Relaxed structures: Fd-3m C(110) on Fm-3m HfO2(110)

2 cells of C(110) on 1 of HfO2(110), with [001] along [1-10]; the film is strained by +0.1% and +0.1% in the plane and +0.1% along its normal. The learned potential PET-MAD placed the film on the substrate, for up to three pairs of terminations. DFT then relaxed up to 6 Å on each side of the interface, with the rest of the substrate held and the rest of the film rigid, and the same atoms of each slab alone.

The interface (C44H4Hf11O22), relaxed in r2SCAN+rVV10:
81
Lattice="3.5624 0 0 0 5.0379 0 0 0 48" pbc="T T F"
O 1.782 1.212 7.195
O 1.782 3.824 7.192
Hf 0.001 5.034 7.45
Hf 1.783 2.517 8.848
O 0.001 1.262 9.02
O 0.002 3.763 9.019
O 1.782 1.262 10.8
O 1.782 3.783 10.799
Hf 3.561 0 10.871
O 0 1.26 12.585
Hf 1.781 2.519 12.585
O 0 3.779 12.585
Hf 0 0 14.366
O 1.781 1.26 14.366
O 1.781 3.779 14.366
O 0 1.26 16.148
Hf 1.781 2.519 16.148
O 0 3.779 16.148
Hf 0 0 17.929
O 1.781 1.26 17.929
O 1.781 3.779 17.929
O 0 1.26 19.71
Hf 1.781 2.519 19.71
O 0 3.779 19.71
Hf 0 0.025 21.507
O 1.777 1.269 21.468
O 1.783 3.801 21.527
O 3.555 1.391 23.12
Hf 1.771 2.484 23.255
O 0.011 3.863 23.494
O 1.76 1.243 24.844
Hf 3.473 0.184 25.093
O 1.968 3.939 25.811
C 0.508 0.119 27.219
C 0.569 2.602 27.241
C 1.368 3.887 27.159
C 1.245 1.387 27.363
C 3.155 0.099 28.412
C 2.314 1.369 28.382
C 3.141 2.633 28.378
C 2.288 3.889 28.383
C 0.487 0.107 29.67
C 1.369 1.371 29.669
C 0.489 2.63 29.664
C 1.379 3.886 29.656
C 3.161 0.109 30.921
C 2.27 1.369 30.921
C 3.161 2.628 30.921
C 2.27 3.888 30.921
C 0.489 0.109 32.18
C 1.38 1.369 32.18
C 0.489 2.628 32.18
C 1.38 3.888 32.18
C 3.161 0.109 33.44
C 2.27 1.369 33.44
C 3.161 2.628 33.44
C 2.27 3.888 33.44
C 0.489 0.109 34.7
C 1.38 1.369 34.7
C 0.489 2.628 34.7
C 1.38 3.888 34.7
C 3.161 0.109 35.959
C 2.27 1.369 35.959
C 3.161 2.628 35.959
C 2.27 3.888 35.959
C 0.489 0.109 37.213
C 1.38 1.368 37.213
C 0.489 2.628 37.213
C 1.38 3.887 37.213
C 3.159 0.108 38.469
C 2.275 1.368 38.469
C 3.159 2.627 38.469
C 2.275 3.887 38.469
C 0.51 0.108 39.696
C 1.362 1.368 39.697
C 0.51 2.627 39.696
C 1.362 3.887 39.697
H 3.473 0.105 40.609
H 1.964 1.368 40.608
H 3.473 2.624 40.609
H 1.964 3.886 40.608

The strained slab of Fd-3m C(110) alone (C44H4), relaxed in r2SCAN+rVV10:
48
Lattice="3.5624 0 0 0 5.0379 0 0 0 26.88" pbc="T T F"
C 0.561 0.169 6.797
C 1.238 1.429 6.8
C 0.561 2.688 6.797
C 1.238 3.948 6.8
C 3.091 0.169 7.854
C 2.271 1.429 7.853
C 3.091 2.688 7.854
C 2.271 3.948 7.853
C 0.458 0.169 9.146
C 1.342 1.429 9.146
C 0.458 2.688 9.146
C 1.342 3.948 9.146
C 3.126 0.169 10.399
C 2.236 1.429 10.399
C 3.126 2.688 10.399
C 2.236 3.948 10.399
C 0.454 0.169 11.659
C 1.345 1.429 11.659
C 0.454 2.688 11.659
C 1.345 3.948 11.659
C 3.126 0.169 12.918
C 2.236 1.429 12.918
C 3.126 2.688 12.918
C 2.236 3.948 12.918
C 0.454 0.169 14.178
C 1.345 1.429 14.178
C 0.454 2.688 14.178
C 1.345 3.948 14.178
C 3.126 0.169 15.438
C 2.236 1.429 15.438
C 3.126 2.688 15.438
C 2.236 3.948 15.438
C 0.455 0.169 16.691
C 1.345 1.428 16.692
C 0.455 2.688 16.691
C 1.345 3.947 16.692
C 3.124 0.168 17.948
C 2.24 1.428 17.948
C 3.124 2.687 17.948
C 2.24 3.947 17.948
C 0.475 0.168 19.175
C 1.328 1.427 19.175
C 0.475 2.687 19.175
C 1.328 3.946 19.175
H 3.438 0.165 20.087
H 1.929 1.427 20.087
H 3.438 2.684 20.087
H 1.929 3.946 20.087
